Relaxed structures from a DFT study of gaseous BMe(AsH3); name: (arsine)(methyl)boron

They can include metastable forms and fragments. An ion may have rearranged or come apart. Learned potentials proposed many of the starting structures.

The neutral form of BMe(AsH3) (1 As, 1 B, 1 C and 6 H atoms, singlet), relaxed in ωB97X-D3(BJ):
9
pbc="F F F"
B -1.058 0.257 0.661
C -0.777 -1.161 1.216
H -0.773 -1.9 0.406
H -1.556 -1.429 1.939
H 0.199 -1.195 1.714
As 0.871 0.885 -1.136
H 1.122 2.251 -0.551
H 2.08 0.929 -2.073
H -0.108 1.362 -2.177

The cation of BMe(AsH3) (1 As, 1 B, 1 C and 6 H atoms, charge +1, doublet), relaxed in ωB97X-D3(BJ):
9
pbc="F F F"
B -0.655 0.363 0.351
C -0.826 -0.939 1.107
H -0.68 -1.825 0.478
H -1.771 -1.012 1.647
H -0.014 -0.957 1.856
As 0.721 0.92 -1.056
H 1.449 2.127 -0.575
H 1.778 -0.034 -1.526
H -0.002 1.357 -2.283

The anion of BMe(AsH3) (1 As, 1 B, 1 C and 6 H atoms, charge -1, doublet), relaxed in ωB97X-D3(BJ):
9
pbc="F F F"
B -1.185 -0.15 -0.141
C -0.667 -1.017 1.107
H -0.351 -2.016 0.773
H -1.478 -1.172 1.828
H 0.189 -0.57 1.645
As 0.521 0.664 -1.176
H 1.037 1.519 -0.023
H 2.049 1.009 -1.986
H -0.115 1.733 -2.027
